Relaxed structures: C2/c YNbO4(010) on R-3m Sb2Te3(0001)

3 cells of YNbO4(010) on 5 of Sb2Te3(0001), with [102] along [10-10]; the film is strained by +2.3% and −3.2% in the plane and +0.7% along its normal. The learned potential PET-MAD placed the film on the substrate, for up to three pairs of terminations. DFT then relaxed up to 6 Å on each side of the interface, with the rest of the substrate held and the rest of the film rigid, and the same atoms of each slab alone.

The interface (24 Nb, 96 O, 30 Sb, 45 Te and 24 Y atoms), relaxed in r2SCAN+rVV10:
219
Lattice="0 7.4168 0 -10.7052 -3.7084 0 0 0 64.8" pbc="T T F"
Te -8.559 0 6.519
Te -4.277 0 6.519
Te -10.701 3.709 6.519
Te -6.418 3.709 6.519
Te -2.136 3.709 6.519
Sb -8.56 -2.469 8.21
Sb -10.701 1.239 8.21
Sb -6.419 1.239 8.21
Sb -2.137 1.239 8.21
Sb -4.278 4.948 8.21
Te -10.703 -1.234 10.182
Te -6.421 -1.234 10.182
Te -8.562 2.474 10.182
Te -4.28 2.474 10.182
Te -2.139 6.183 10.182
Sb -8.564 0 12.15
Sb -4.282 0 12.15
Sb 0 0 12.15
Sb -6.423 3.708 12.15
Sb -2.141 3.708 12.15
Te -8.564 -2.472 13.851
Te -6.423 1.236 13.851
Te -2.141 1.236 13.851
Te -4.282 4.944 13.851
Te 0 4.944 13.851
Te -6.423 -1.236 16.88
Te -8.564 2.472 16.88
Te -4.282 2.472 16.88
Te 0 2.472 16.88
Te -2.141 6.181 16.88
Sb -8.564 0 18.581
Sb -4.282 0 18.581
Sb 0 0 18.581
Sb -6.423 3.708 18.581
Sb -2.141 3.708 18.581
Te -8.564 -2.472 20.555
Te -6.423 1.236 20.555
Te -2.141 1.236 20.555
Te -4.282 4.944 20.555
Te 0 4.944 20.555
Sb -6.423 -1.236 22.529
Sb -8.564 2.472 22.529
Sb -4.282 2.472 22.529
Sb 0 2.472 22.529
Sb -2.141 6.181 22.529
Te -8.564 0 24.23
Te -4.282 0 24.23
Te 0 0 24.23
Te -6.423 3.708 24.23
Te -2.141 3.708 24.23
Te -8.564 -2.472 27.259
Te -6.423 1.236 27.259
Te -2.141 1.236 27.259
Te -4.282 4.944 27.259
Te 0 4.944 27.259
Sb -6.423 -1.236 28.96
Sb -8.564 2.472 28.96
Sb -4.282 2.472 28.96
Sb 0 2.472 28.96
Sb -2.141 6.181 28.96
Te -8.563 -0.004 30.905
Te -0.006 7.41 30.913
Te -4.276 -0.035 30.954
Te -6.429 3.711 30.959
Te -2.129 3.703 30.965
Sb -8.54 -2.515 32.882
Sb -4.286 4.923 32.889
Sb -0.022 4.902 32.899
Sb -6.429 1.207 32.967
Sb -2.134 1.205 32.986
Te -6.445 -1.273 34.572
Te -4.293 2.373 34.641
Te -8.508 2.501 34.617
Te -0.039 2.497 34.628
Te -2.115 6.135 34.597
O -9.97 -3.219 37.18
O -6.396 0.545 37.192
O -9.383 0.633 37.186
O -2.25 0.68 37.188
O -2.834 4.173 37.185
O -5.819 4.307 37.185
Y -4.321 0.593 38.111
Y -7.896 4.258 38.107
Y -0.757 4.261 38.102
Nb -7.892 0.57 38.238
Nb -0.756 0.569 38.231
Nb -4.325 4.269 38.235
O -4.189 -1.412 39.053
O -8.018 -1.164 39.064
O -7.771 2.29 39.099
O -0.612 2.29 39.085
O -4.455 2.554 39.104
O -0.902 6.254 39.057
O -9.526 4.093 39.849
O -6.262 4.452 39.849
O -5.953 0.389 39.851
O -9.833 0.742 39.85
O -2.692 0.747 39.855
O -2.384 4.095 39.852
Nb -6.109 -1.288 40.719
Nb -9.67 2.417 40.724
Nb -2.541 2.422 40.731
Y -9.678 -1.291 40.86
Y -6.107 2.421 40.868
Y -2.537 6.129 40.855
O -4.617 -1.588 41.786
O -7.597 -0.991 41.791
O -8.188 2.124 41.803
O -1.05 2.123 41.799
O -4.027 2.715 41.806
O -0.46 6.426 41.788
O -9.369 -2.841 42.632
O -9.982 0.263 42.631
O -2.845 0.263 42.631
O -5.801 0.867 42.632
O -6.414 3.972 42.631
O -2.232 4.575 42.632
Y -7.891 0.564 43.565
Y -0.755 0.565 43.565
Y -4.323 4.273 43.565
Nb -4.323 0.564 43.715
Nb -7.891 4.272 43.715
Nb -0.755 4.273 43.715
O -7.701 -1.488 44.613
O -4.517 -1.092 44.613
O -4.132 2.22 44.613
O -8.085 2.616 44.613
O -0.948 2.616 44.613
O -0.564 5.928 44.613
O -9.868 -2.946 45.317
O -9.484 0.365 45.32
O -2.347 0.365 45.32
O -6.3 0.763 45.317
O -5.915 4.074 45.32
O -2.732 4.471 45.317
Nb -9.677 -1.291 46.218
Nb -6.108 2.418 46.218
Nb -2.54 6.126 46.218
Y -6.108 -1.289 46.366
Y -9.677 2.419 46.366
Y -2.54 2.419 46.366
O -8.197 -1.593 47.299
O -4.019 -0.985 47.299
O -4.629 2.115 47.299
O -7.588 2.723 47.299
O -0.451 2.723 47.299
O -1.061 5.824 47.299
O -9.982 -3.445 48.131
O -6.414 0.263 48.131
O -9.369 0.867 48.131
O -2.232 0.867 48.131
O -2.845 3.972 48.131
O -5.801 4.575 48.131
Y -4.323 0.564 49.065
Y -7.891 4.273 49.065
Y -0.755 4.273 49.065
Nb -7.891 0.564 49.215
Nb -0.755 0.564 49.215
Nb -4.323 4.272 49.215
O -8.085 -1.092 50.113
O -7.701 2.22 50.113
O -0.564 2.22 50.113
O -4.517 2.616 50.113
O -4.132 5.928 50.113
O -0.948 6.324 50.113
O -5.915 0.365 50.819
O -9.868 0.763 50.816
O -2.732 0.763 50.816
O -9.484 4.074 50.819
O -2.347 4.074 50.819
O -6.3 4.471 50.816
Nb -6.108 -1.291 51.718
Nb -9.677 2.418 51.718
Nb -2.54 2.418 51.718
Y -9.677 -1.289 51.865
Y -6.108 2.419 51.865
Y -2.54 6.128 51.865
O -4.629 -1.593 52.799
O -7.588 -0.985 52.798
O -8.197 2.115 52.799
O -1.061 2.115 52.799
O -4.019 2.723 52.798
O -0.451 6.431 52.798
O -9.386 -2.832 53.648
O -9.967 0.255 53.646
O -2.831 0.255 53.646
O -5.818 0.876 53.648
O -6.399 3.964 53.646
O -2.249 4.584 53.648
Y -7.893 0.566 54.581
Y -0.756 0.566 54.581
Y -4.324 4.274 54.581
Nb -4.324 0.566 54.706
Nb -7.892 4.274 54.706
Nb -0.755 4.274 54.706
O -7.716 -1.476 55.583
O -4.51 -1.1 55.581
O -4.148 2.232 55.583
O -8.079 2.608 55.581
O -0.942 2.608 55.581
O -0.579 5.941 55.583
O -9.832 -2.99 56.382
O -9.533 0.412 56.379
O -2.397 0.412 56.379
O -6.264 0.719 56.382
O -5.965 4.121 56.379
O -2.696 4.427 56.382
Nb -9.684 -1.288 57.259
Y -6.116 -1.288 57.296
Y -9.684 2.42 57.296
Nb -6.116 2.42 57.259
Y -2.548 2.42 57.296
Nb -2.547 6.128 57.259
O -8.17 -1.357 58.283
O -4.063 -1.215 58.282
O -4.601 2.351 58.283
O -7.631 2.493 58.282
O -0.494 2.493 58.282
O -1.033 6.06 58.283

The strained slab of C2/c YNbO4(010) alone (24 Nb, 96 O and 24 Y atoms), relaxed in r2SCAN+rVV10:
144
Lattice="0 7.4168 0 -10.7052 -3.7084 0 0 0 34.56" pbc="T T F"
O -9.955 -3.219 6.729
O -6.387 0.49 6.729
O -9.397 0.629 6.729
O -2.26 0.629 6.729
O -2.819 4.198 6.729
O -5.829 4.337 6.729
Y -4.323 0.558 7.692
Y -7.892 4.266 7.692
Y -0.755 4.266 7.692
Nb -7.892 0.559 7.76
Nb -0.755 0.559 7.76
Nb -4.324 4.267 7.76
O -4.187 -1.437 8.629
O -8.028 -1.155 8.626
O -7.756 2.272 8.629
O -0.619 2.272 8.629
O -4.46 2.553 8.626
O -0.891 6.262 8.626
O -5.938 0.378 9.416
O -9.844 0.738 9.416
O -2.707 0.738 9.416
O -9.507 4.086 9.416
O -2.37 4.086 9.416
O -6.275 4.446 9.416
Nb -6.104 -1.296 10.288
Nb -9.672 2.412 10.288
Nb -2.536 2.412 10.288
Y -9.673 -1.296 10.421
Y -6.105 2.412 10.421
Y -2.536 6.12 10.421
O -4.614 -1.595 11.356
O -7.595 -0.997 11.355
O -8.182 2.113 11.356
O -1.045 2.113 11.356
O -4.026 2.711 11.355
O -0.458 6.42 11.355
O -9.366 -2.849 12.196
O -9.979 0.256 12.196
O -2.842 0.256 12.196
O -5.797 0.86 12.196
O -6.41 3.964 12.196
O -2.229 4.568 12.196
Y -7.888 0.557 13.13
Y -0.751 0.557 13.13
Y -4.32 4.266 13.13
Nb -4.32 0.557 13.28
Nb -7.888 4.265 13.28
Nb -0.751 4.265 13.28
O -7.697 -1.495 14.178
O -4.513 -1.099 14.178
O -4.129 2.213 14.178
O -8.082 2.609 14.178
O -0.945 2.609 14.178
O -0.56 5.921 14.178
O -9.865 -2.953 14.881
O -9.48 0.358 14.884
O -2.343 0.358 14.884
O -6.297 0.755 14.881
O -5.912 4.067 14.884
O -2.728 4.464 14.881
Nb -9.673 -1.298 15.783
Nb -6.105 2.411 15.783
Nb -2.537 6.119 15.783
Y -6.105 -1.296 15.93
Y -9.673 2.412 15.93
Y -2.537 2.412 15.93
O -8.194 -1.6 16.864
O -4.016 -0.993 16.863
O -4.626 2.108 16.864
O -7.584 2.716 16.863
O -0.447 2.716 16.863
O -1.057 5.817 16.864
O -9.979 -3.452 17.695
O -6.41 0.256 17.695
O -9.366 0.86 17.695
O -2.229 0.86 17.695
O -2.842 3.965 17.695
O -5.797 4.568 17.695
Y -4.32 0.557 18.629
Y -7.888 4.266 18.629
Y -0.751 4.266 18.629
Nb -7.888 0.557 18.779
Nb -0.751 0.557 18.779
Nb -4.32 4.265 18.779
O -8.082 -1.1 19.677
O -7.697 2.213 19.677
O -0.56 2.213 19.677
O -4.513 2.609 19.677
O -4.129 5.921 19.677
O -0.945 6.317 19.677
O -5.912 0.358 20.384
O -9.865 0.755 20.381
O -2.728 0.755 20.381
O -9.48 4.067 20.384
O -2.343 4.067 20.384
O -6.297 4.464 20.381
Nb -6.105 -1.298 21.282
Nb -9.673 2.411 21.282
Nb -2.537 2.411 21.282
Y -9.673 -1.296 21.43
Y -6.105 2.412 21.43
Y -2.537 6.12 21.43
O -4.626 -1.6 22.363
O -7.584 -0.993 22.363
O -8.194 2.108 22.363
O -1.057 2.108 22.363
O -4.016 2.716 22.363
O -0.447 6.424 22.363
O -9.383 -2.84 23.212
O -9.964 0.248 23.211
O -2.827 0.248 23.211
O -5.814 0.869 23.212
O -6.396 3.957 23.211
O -2.246 4.577 23.212
Y -7.889 0.559 24.145
Y -0.753 0.559 24.145
Y -4.321 4.267 24.145
Nb -4.32 0.558 24.271
Nb -7.889 4.267 24.271
Nb -0.752 4.267 24.271
O -7.713 -1.483 25.148
O -4.507 -1.108 25.145
O -4.144 2.225 25.148
O -8.075 2.601 25.145
O -0.939 2.601 25.145
O -0.576 5.934 25.148
O -9.829 -2.997 25.947
O -9.53 0.405 25.944
O -2.393 0.405 25.944
O -6.261 0.712 25.947
O -5.962 4.113 25.944
O -2.692 4.42 25.947
Nb -9.681 -1.296 26.823
Nb -6.113 2.413 26.823
Nb -2.544 6.121 26.823
Y -6.113 -1.296 26.861
Y -9.681 2.413 26.861
Y -2.544 2.413 26.861
O -8.166 -1.364 27.847
O -4.059 -1.222 27.846
O -4.598 2.344 27.847
O -7.628 2.486 27.846
O -0.491 2.486 27.846
O -1.03 6.052 27.847
